Relaxed structures from a DFT study of an N vacancy near the interface of pseudomorphic Al0.5Ga0.5N on GaN(0001)

They can include metastable forms and reference structures, such as a clean host or a free molecule. Learned potentials proposed many of the starting structures, and made any amorphous part.

A periodic cell (Al80Ga240N319, charge -1), relaxed in HSE06:
639
Lattice="12.7344 11.0283 0 -12.7344 11.0283 0 0 0 25.6158" pbc="T T T"
N 0.001 1.84 0.721
N -4.779 4.595 0.681
N -1.591 4.597 0.721
N 1.59 4.595 0.675
N 4.778 4.597 0.72
N -6.37 7.352 0.683
N -3.183 7.354 0.723
N -0.003 7.352 0.676
N 3.186 7.355 0.72
N 6.366 7.352 0.677
N -11.141 10.11 0.724
N -7.961 10.108 0.68
N -4.774 10.11 0.725
N -1.595 10.109 0.679
N 1.593 10.112 0.722
N 4.773 10.11 0.679
N 7.961 10.111 0.727
N 11.14 10.109 0.681
N -9.553 12.865 0.676
N -6.365 12.867 0.722
N -3.186 12.865 0.68
N 0.001 12.868 0.725
N 3.181 12.866 0.682
N 6.368 12.869 0.728
N 9.548 12.866 0.68
N -4.777 15.623 0.678
N -1.59 15.625 0.726
N 1.589 15.623 0.683
N 4.776 15.626 0.728
N -3.181 18.382 0.726
N -0.002 18.38 0.683
N 3.185 18.382 0.728
Ga -3.189 3.674 1.333
Ga 0.004 3.68 1.343
Ga 3.179 3.673 1.328
Ga -4.78 6.431 1.336
Ga -1.588 6.436 1.343
Ga 1.586 6.431 1.328
Ga 4.781 6.437 1.341
Ga -9.547 9.195 1.349
Ga -6.373 9.188 1.336
Ga -3.179 9.193 1.348
Ga -0.006 9.188 1.331
Ga 3.188 9.195 1.343
Ga 6.362 9.188 1.333
Ga 9.556 9.194 1.349
Ga -7.964 11.944 1.331
Ga -4.771 11.95 1.347
Ga -1.597 11.944 1.334
Ga 4.77 11.946 1.335
Ga 11.137 11.946 1.333
Ga -11.138 11.951 1.344
Ga 1.596 11.951 1.347
Ga 7.965 11.952 1.349
Ga -6.361 14.707 1.343
Ga -3.188 14.702 1.334
Ga 0.005 14.708 1.349
Ga 3.178 14.703 1.337
Ga -4.78 17.459 1.332
Ga -1.587 17.465 1.349
Ga 1.587 17.46 1.337
Ga -0.005 20.217 1.336
Ga 6.372 14.709 1.351
Ga 4.78 17.466 1.351
N -3.183 3.677 3.293
N 0.004 3.68 3.296
N 3.187 3.676 3.287
N -4.775 6.434 3.297
N -1.589 6.436 3.297
N 1.593 6.437 3.287
N 4.783 6.438 3.294
N -9.547 9.194 3.305
N -6.367 9.19 3.297
N -3.18 9.192 3.303
N 0 9.193 3.29
N 3.188 9.197 3.297
N 6.369 9.193 3.293
N 9.556 9.195 3.304
N -11.139 11.949 3.297
N -7.957 11.946 3.291
N -4.77 11.948 3.303
N -1.592 11.948 3.295
N 11.143 11.949 3.293
N 1.596 11.951 3.303
N 4.776 11.951 3.295
N 7.964 11.952 3.304
N -6.359 14.705 3.297
N -3.182 14.704 3.294
N 0.005 14.708 3.305
N 3.184 14.706 3.298
N 6.372 14.709 3.306
N -4.773 17.463 3.293
N -1.587 17.465 3.305
N 1.592 17.463 3.298
N 4.779 17.466 3.307
N 0 20.221 3.297
Ga 0.002 1.84 3.929
Ga -4.769 4.598 3.94
Ga -1.59 4.597 3.929
Ga 1.597 4.598 3.926
Ga 4.781 4.598 3.921
Ga -6.363 7.354 3.94
Ga -3.181 7.352 3.935
Ga 0 7.356 3.928
Ga 3.188 7.356 3.921
Ga 6.372 7.356 3.931
Ga -11.141 10.113 3.935
Ga -7.956 10.111 3.938
Ga -4.773 10.109 3.935
Ga -1.589 10.111 3.936
Ga 1.593 10.111 3.929
Ga 4.78 10.114 3.933
Ga 7.962 10.113 3.933
Ga 11.147 10.115 3.939
Ga -9.548 12.866 3.928
Ga -6.365 12.866 3.93
Ga -3.181 12.868 3.936
Ga 0.001 12.868 3.933
Ga 3.187 12.87 3.937
Ga 6.37 12.87 3.934
Ga 9.556 12.871 3.939
Ga -4.77 15.626 3.933
Ga -1.59 15.626 3.933
Ga 1.595 15.627 3.938
Ga 4.778 15.626 3.936
Ga -3.181 18.384 3.933
Ga 0.004 18.386 3.939
Ga 3.185 18.384 3.937
N 0.006 1.843 5.883
N -4.766 4.598 5.897
N -1.586 4.599 5.883
N 1.603 4.601 5.879
N 4.79 4.601 5.874
N -6.361 7.354 5.897
N -3.177 7.352 5.893
N -0.001 7.358 5.88
N 3.196 7.362 5.874
N 6.376 7.359 5.887
N -11.139 10.116 5.893
N -7.954 10.11 5.895
N -4.77 10.108 5.894
N -1.589 10.111 5.893
N 1.595 10.113 5.887
N 4.783 10.117 5.889
N 7.965 10.116 5.89
N 11.149 10.118 5.896
N -9.546 12.862 5.881
N -6.362 12.866 5.888
N -3.179 12.868 5.893
N 0.003 12.869 5.892
N 3.188 12.871 5.894
N 6.373 12.872 5.892
N 9.559 12.873 5.896
N -4.766 15.628 5.889
N -1.586 15.628 5.892
N 1.596 15.628 5.896
N 4.78 15.628 5.895
N -3.177 18.387 5.891
N 0.005 18.387 5.896
N 3.187 18.386 5.896
Ga -3.17 3.683 6.539
Ga 0.007 3.681 6.519
Ga 3.2 3.675 6.501
Ga -4.767 6.436 6.535
Ga -1.585 6.43 6.533
Ga 1.599 6.448 6.501
Ga 4.782 6.437 6.516
Ga -9.55 9.197 6.534
Ga -6.363 9.192 6.532
Ga -3.179 9.187 6.533
Ga 0.004 9.191 6.526
Ga 3.19 9.196 6.521
Ga 6.374 9.197 6.525
Ga 9.557 9.198 6.529
Ga -7.955 11.95 6.527
Ga -4.772 11.947 6.529
Ga -1.588 11.948 6.529
Ga 1.595 11.949 6.527
Ga -11.142 11.956 6.533
Ga 4.782 11.954 6.527
Ga 7.966 11.954 6.53
Ga 11.154 11.958 6.538
Ga -6.359 14.706 6.521
Ga -3.177 14.707 6.527
Ga 0.004 14.707 6.529
Ga 3.189 14.709 6.53
Ga 6.375 14.71 6.531
Ga -4.768 17.466 6.525
Ga -1.587 17.467 6.529
Ga 1.596 17.467 6.532
Ga 4.779 17.466 6.533
Ga 0.006 20.227 6.534
N 3.219 3.669 8.441
N 1.604 6.467 8.441
N -3.162 3.685 8.493
N 0.023 3.69 8.464
N -4.766 6.437 8.491
N -1.58 6.424 8.491
N 4.787 6.439 8.472
N -9.553 9.201 8.494
N -6.363 9.191 8.489
N -3.177 9.183 8.493
N 0.004 9.194 8.482
N 3.193 9.204 8.477
N 6.375 9.198 8.48
N 9.559 9.2 8.487
N -7.953 11.948 8.483
N -4.769 11.944 8.488
N -1.587 11.947 8.485
N -11.144 11.963 8.491
N 1.596 11.951 8.486
N 4.782 11.957 8.483
N 7.966 11.955 8.486
N 11.159 11.965 8.493
N -6.35 14.704 8.478
N -3.173 14.705 8.483
N 0.006 14.707 8.488
N 3.189 14.71 8.487
N 6.376 14.712 8.489
N -4.765 17.466 8.48
N -1.585 17.467 8.488
N 1.596 17.468 8.488
N 4.778 17.468 8.492
N 0.008 20.229 8.49
Ga 1.633 4.618 9.047
Ga -4.758 4.597 9.127
Ga 4.789 4.598 9.106
Ga -3.166 7.34 9.139
Ga -6.358 7.353 9.125
Ga 0.009 7.351 9.116
Ga 3.194 7.361 9.106
Ga 6.377 7.359 9.113
Ga -11.143 10.132 9.138
Ga -7.954 10.114 9.124
Ga -4.769 10.104 9.127
Ga -1.586 10.107 9.122
Ga 1.595 10.11 9.119
Ga 4.784 10.118 9.116
Ga 7.965 10.117 9.123
Ga 11.152 10.127 9.125
Ga -9.547 12.874 9.116
Ga -6.363 12.866 9.12
Ga -3.178 12.867 9.119
Ga 0.002 12.867 9.122
Ga 3.189 12.871 9.119
Ga 6.374 12.873 9.124
Ga 9.562 12.875 9.127
Ga -4.764 15.628 9.115
Ga -1.586 15.628 9.122
Ga 1.598 15.63 9.121
Ga 4.781 15.629 9.125
Ga -3.177 18.389 9.122
Ga 0.006 18.393 9.123
Ga 3.185 18.391 9.128
Ga 0.01 1.877 9.16
Ga -1.554 4.585 9.16
N 1.723 4.67 10.938
N 0.001 1.905 11.115
N -4.76 4.595 11.078
N -1.534 4.562 11.116
N 4.818 4.602 11.061
N -3.161 7.329 11.1
N 0.008 7.348 11.071
N -6.358 7.352 11.081
N 3.212 7.381 11.061
N 6.385 7.362 11.068
N -11.15 10.142 11.1
N -7.955 10.113 11.079
N -4.769 10.097 11.087
N -1.587 10.105 11.078
N 1.59 10.109 11.079
N 4.787 10.125 11.071
N 7.961 10.114 11.081
N 11.149 10.128 11.076
N -9.548 12.873 11.072
N -6.363 12.861 11.08
N -3.178 12.865 11.076
N -0.003 12.866 11.081
N 3.184 12.872 11.076
N 6.366 12.873 11.082
N 9.551 12.87 11.075
N -4.755 15.627 11.071
N -1.587 15.626 11.081
N 1.596 15.631 11.077
N 4.775 15.629 11.084
N -3.178 18.387 11.08
N 0.005 18.394 11.079
N 3.18 18.394 11.088
Ga -3.155 3.676 11.732
Ga 3.211 3.694 11.68
Ga -4.767 6.425 11.727
Ga -1.559 6.382 11.747
Ga 1.621 6.446 11.68
Ga 4.79 6.44 11.693
Ga -9.56 9.214 11.716
Ga -6.37 9.188 11.722
Ga -3.171 9.169 11.715
Ga 0.001 9.175 11.718
Ga 3.196 9.204 11.703
Ga 6.371 9.195 11.716
Ga 9.56 9.204 11.71
Ga -4.77 11.94 11.708
Ga -1.593 11.938 11.719
Ga 1.593 11.947 11.707
Ga -11.17 12.002 11.747
Ga -7.968 11.953 11.719
Ga 4.777 11.955 11.719
Ga 7.965 11.956 11.713
Ga 11.154 11.977 11.731
Ga -6.346 14.705 11.703
Ga -3.177 14.702 11.718
Ga 0.005 14.707 11.708
Ga 3.183 14.708 11.72
Ga 6.378 14.713 11.712
Ga -4.769 17.464 11.715
Ga -1.585 17.469 11.709
Ga 1.59 17.469 11.722
Ga 4.777 17.471 11.712
Ga -0.003 20.236 11.726
Ga 0.199 3.79 11.873
N 4.818 6.453 13.649
N -3.297 3.628 13.681
N 3.205 3.666 13.653
N -1.529 6.313 13.704
N -4.814 6.409 13.694
N 1.593 6.455 13.653
N -0.04 9.147 13.686
N -9.553 9.241 13.671
N -6.409 9.174 13.69
N -3.146 9.165 13.67
N 3.217 9.219 13.658
N 6.33 9.169 13.684
N 9.565 9.19 13.665
N -8.013 11.934 13.686
N -4.748 11.949 13.664
N -1.627 11.915 13.687
N 4.733 11.932 13.687
N 11.042 11.88 13.681
N 1.612 11.957 13.662
N 7.955 11.951 13.667
N -11.215 12.065 13.703
N -6.32 14.714 13.657
N -3.209 14.679 13.686
N 0.027 14.717 13.663
N 3.14 14.686 13.687
N 6.367 14.725 13.667
N -4.805 17.435 13.683
N 1.555 17.447 13.689
N -1.562 17.476 13.664
N 4.791 17.491 13.667
N -0.041 20.205 13.693
Al 1.592 4.595 14.08
Al -4.801 4.588 14.272
Ga 4.795 4.599 14.269
Ga -3.15 7.283 14.285
Al -0.004 7.305 14.259
Al 6.368 7.349 14.261
Al -6.373 7.352 14.27
Ga 3.2 7.362 14.269
Al -7.976 10.117 14.268
Ga -4.769 10.088 14.278
Al -1.596 10.086 14.267
Ga 1.585 10.095 14.274
Al 4.771 10.112 14.265
Ga 7.952 10.104 14.281
Al 11.121 10.098 14.271
Ga -11.185 10.177 14.285
Al -9.591 12.886 14.259
Ga -6.376 12.86 14.274
Al -3.189 12.855 14.265
Ga -0.005 12.86 14.279
Al 3.171 12.863 14.266
Ga 6.353 12.871 14.282
Al 9.516 12.85 14.271
Al -4.772 15.615 14.265
Ga -1.59 15.622 14.28
Al 1.582 15.625 14.268
Ga 4.759 15.632 14.282
Ga -3.186 18.373 14.28
Al -0.005 18.387 14.269
Ga 3.17 18.405 14.28
Ga -0.218 2.008 14.362
Ga -1.557 4.325 14.364
N 1.506 4.545 16.046
N -4.833 4.572 16.173
N 4.792 4.608 16.23
N -6.41 7.332 16.167
N -0.045 7.323 16.16
N 6.328 7.327 16.16
N -3.166 7.363 16.244
N 3.204 7.358 16.231
N -11.125 10.122 16.244
N -8 10.091 16.165
N -4.753 10.121 16.238
N -1.63 10.083 16.164
N 1.612 10.119 16.235
N 4.733 10.085 16.163
N 7.975 10.117 16.243
N 11.092 10.076 16.172
N -9.598 12.843 16.159
N -3.222 12.842 16.162
N 3.139 12.844 16.164
N 9.495 12.837 16.177
N -6.347 12.878 16.234
N 0.02 12.878 16.238
N 6.379 12.879 16.244
N -4.815 15.598 16.162
N -1.57 15.635 16.24
N 1.549 15.603 16.165
N 4.787 15.64 16.242
N -3.164 18.387 16.241
N -0.041 18.359 16.167
N 3.202 18.398 16.24
N 0.005 1.812 16.329
N -1.614 4.615 16.33
Ga -3.226 3.66 16.831
Al -0.032 3.66 16.788
Ga 3.137 3.673 16.76
Ga -4.794 6.422 16.808
Al -1.604 6.43 16.809
Ga 1.565 6.394 16.76
Al 4.772 6.429 16.793
Al -9.557 9.195 16.799
Ga -6.386 9.184 16.804
Al -3.187 9.185 16.798
Ga -0.014 9.17 16.799
Al 3.178 9.182 16.796
Ga 6.348 9.178 16.805
Al 9.543 9.183 16.806
Al -11.152 11.942 16.809
Ga -7.982 11.946 16.799
Al -4.779 11.945 16.796
Ga -1.608 11.933 16.803
Al 1.588 11.943 16.799
Ga 4.753 11.936 16.806
Al 7.946 11.943 16.807
Ga 11.105 11.923 16.831
Al -6.375 14.702 16.795
Ga -3.2 14.693 16.804
Al -0.003 14.703 16.801
Ga 3.162 14.696 16.807
Al 6.354 14.705 16.806
Ga -4.793 17.449 16.804
Al -1.594 17.46 16.803
Ga 1.574 17.456 16.806
Al 4.77 17.465 16.802
Ga -0.02 20.213 16.808
N 0.03 3.695 18.697
N 3.135 3.659 18.736
N 1.552 6.4 18.736
N 4.803 6.448 18.69
N -1.568 6.46 18.71
N -9.524 9.206 18.697
N -3.158 9.208 18.696
N 3.209 9.204 18.692
N 9.573 9.202 18.703
N -11.109 11.957 18.709
N -4.748 11.964 18.693
N 1.617 11.962 18.695
N 7.977 11.959 18.705
N -6.342 14.72 18.692
N 0.026 14.72 18.697
N 6.386 14.72 18.703
N -1.565 17.476 18.699
N 4.8 17.479 18.699
N -3.238 3.647 18.791
N -4.817 6.412 18.771
N -6.407 9.171 18.766
N -0.037 9.167 18.762
N 6.325 9.165 18.766
N -7.997 11.929 18.762
N -1.63 11.924 18.765
N 4.732 11.923 18.768
N 11.089 11.918 18.791
N -3.222 14.682 18.765
N 3.141 14.682 18.768
N -4.815 17.437 18.765
N 1.553 17.44 18.768
N -0.041 20.196 18.771
Ga 0 1.839 19.32
Al -4.795 4.589 19.342
Ga -1.593 4.597 19.32
Al 1.576 4.586 19.326
Ga 4.768 4.594 19.317
Al -6.381 7.348 19.334
Al -0.009 7.342 19.323
Ga 3.179 7.346 19.317
Al 6.352 7.343 19.33
Ga -3.184 7.355 19.336
Ga -11.141 10.11 19.337
Al -7.973 10.106 19.33
Ga -4.774 10.111 19.331
Al -1.604 10.1 19.329
Ga 1.592 10.109 19.329
Al 4.76 10.1 19.331
Ga 7.956 10.107 19.337
Al 11.126 10.098 19.342
Al -9.564 12.865 19.323
Ga -6.367 12.868 19.328
Al -3.196 12.858 19.33
Ga 0.001 12.866 19.332
Al 3.168 12.859 19.333
Ga 6.363 12.867 19.337
Al 9.528 12.855 19.348
Al -4.79 15.615 19.33
Ga -1.591 15.624 19.334
Al 1.578 15.617 19.334
Ga 4.772 15.626 19.336
Ga -3.184 18.379 19.335
Al -0.013 18.374 19.335
Ga 3.184 18.384 19.334
N -4.822 4.575 21.235
N 1.553 4.573 21.222
N -6.41 7.332 21.228
N -0.036 7.329 21.221
N 6.326 7.328 21.224
N -8 10.088 21.225
N -1.632 10.086 21.224
N 4.734 10.086 21.225
N 11.101 10.082 21.235
N -9.589 12.848 21.221
N -3.224 12.843 21.225
N 3.142 12.844 21.227
N 9.505 12.841 21.239
N -4.816 15.599 21.224
N 1.55 15.601 21.228
N -0.041 18.356 21.229
N 0.024 1.853 21.292
N -1.569 4.61 21.292
N 4.799 4.609 21.285
N -3.161 7.369 21.299
N 3.207 7.366 21.285
N -11.118 10.123 21.3
N -4.751 10.125 21.295
N 1.617 10.125 21.293
N 7.982 10.122 21.3
N -6.341 12.881 21.292
N 0.025 12.881 21.296
N 6.389 12.881 21.3
N -1.567 15.638 21.297
N 4.797 15.64 21.299
N -3.159 18.393 21.298
N 3.208 18.396 21.298
Ga -3.2 3.67 21.861
Al -0.002 3.676 21.856
Ga 3.168 3.669 21.858
Ga -4.792 6.427 21.865
Al -1.591 6.433 21.857
Ga 1.577 6.424 21.858
Al 4.773 6.432 21.856
Al -9.551 9.192 21.865
Ga -6.383 9.184 21.862
Al -3.184 9.192 21.864
Ga -0.015 9.18 21.858
Al 3.183 9.189 21.859
Ga 6.35 9.18 21.862
Al 9.549 9.189 21.868
Ga -7.975 11.941 21.858
Al -4.776 11.948 21.862
Ga -1.607 11.938 21.861
Al 1.591 11.947 21.864
Ga 4.758 11.938 21.863
Al 7.955 11.946 21.87
Ga 11.128 11.939 21.861
Al -11.143 11.95 21.857
Al -6.369 14.705 21.858
Ga -3.199 14.695 21.861
Al 0 14.705 21.865
Ga 3.167 14.696 21.865
Al 6.364 14.705 21.869
Ga -4.792 17.452 21.861
Al -1.592 17.461 21.866
Ga 1.577 17.454 21.864
Al 4.774 17.463 21.867
Ga -0.015 20.209 21.866
N -3.222 3.656 23.823
N 0.032 3.696 23.755
N 3.147 3.656 23.818
N -4.813 6.414 23.825
N 1.555 6.413 23.818
N -1.559 6.454 23.756
N 4.807 6.452 23.753
N -9.518 9.209 23.761
N -6.404 9.17 23.822
N -3.152 9.211 23.76
N -0.037 9.17 23.819
N 3.215 9.209 23.756
N 6.329 9.169 23.822
N 9.582 9.209 23.763
N -7.996 11.927 23.819
N -1.629 11.927 23.821
N 4.737 11.927 23.823
N 11.106 11.926 23.823
N -11.11 11.967 23.756
N -4.743 11.967 23.759
N 1.624 11.967 23.76
N 7.988 11.966 23.765
N -6.335 14.724 23.755
N -3.22 14.683 23.821
N 0.032 14.724 23.761
N 3.146 14.684 23.825
N 6.397 14.724 23.764
N -4.812 17.44 23.821
N 1.555 17.441 23.825
N -1.559 17.48 23.762
N 4.807 17.481 23.763
N -0.037 20.197 23.825
Ga 0.003 1.841 24.384
Al -4.782 4.593 24.398
Ga -1.589 4.598 24.384
Al 1.585 4.592 24.392
Ga 4.778 4.597 24.383
Al -0.007 7.349 24.392
Al 6.36 7.349 24.393
Al -6.374 7.35 24.399
Ga -3.181 7.355 24.386
Ga 3.186 7.354 24.383
Ga -11.14 10.113 24.387
Al -7.965 10.107 24.397
Ga -4.773 10.112 24.388
Al -1.598 10.106 24.395
Ga 1.594 10.111 24.385
Al 4.768 10.106 24.395
Ga 7.96 10.111 24.39
Al 11.136 10.107 24.397
Al -9.557 12.863 24.393
Ga -6.365 12.869 24.385
Al -3.19 12.863 24.396
Ga 0.002 12.868 24.389
Al 3.176 12.864 24.398
Ga 6.368 12.869 24.391
Al 9.544 12.864 24.396
Al -4.782 15.62 24.395
Ga -1.589 15.625 24.389
Al 1.585 15.621 24.399
Ga 4.777 15.626 24.392
Ga -3.181 18.382 24.389
Al -0.006 18.378 24.399
Ga 3.186 18.383 24.391
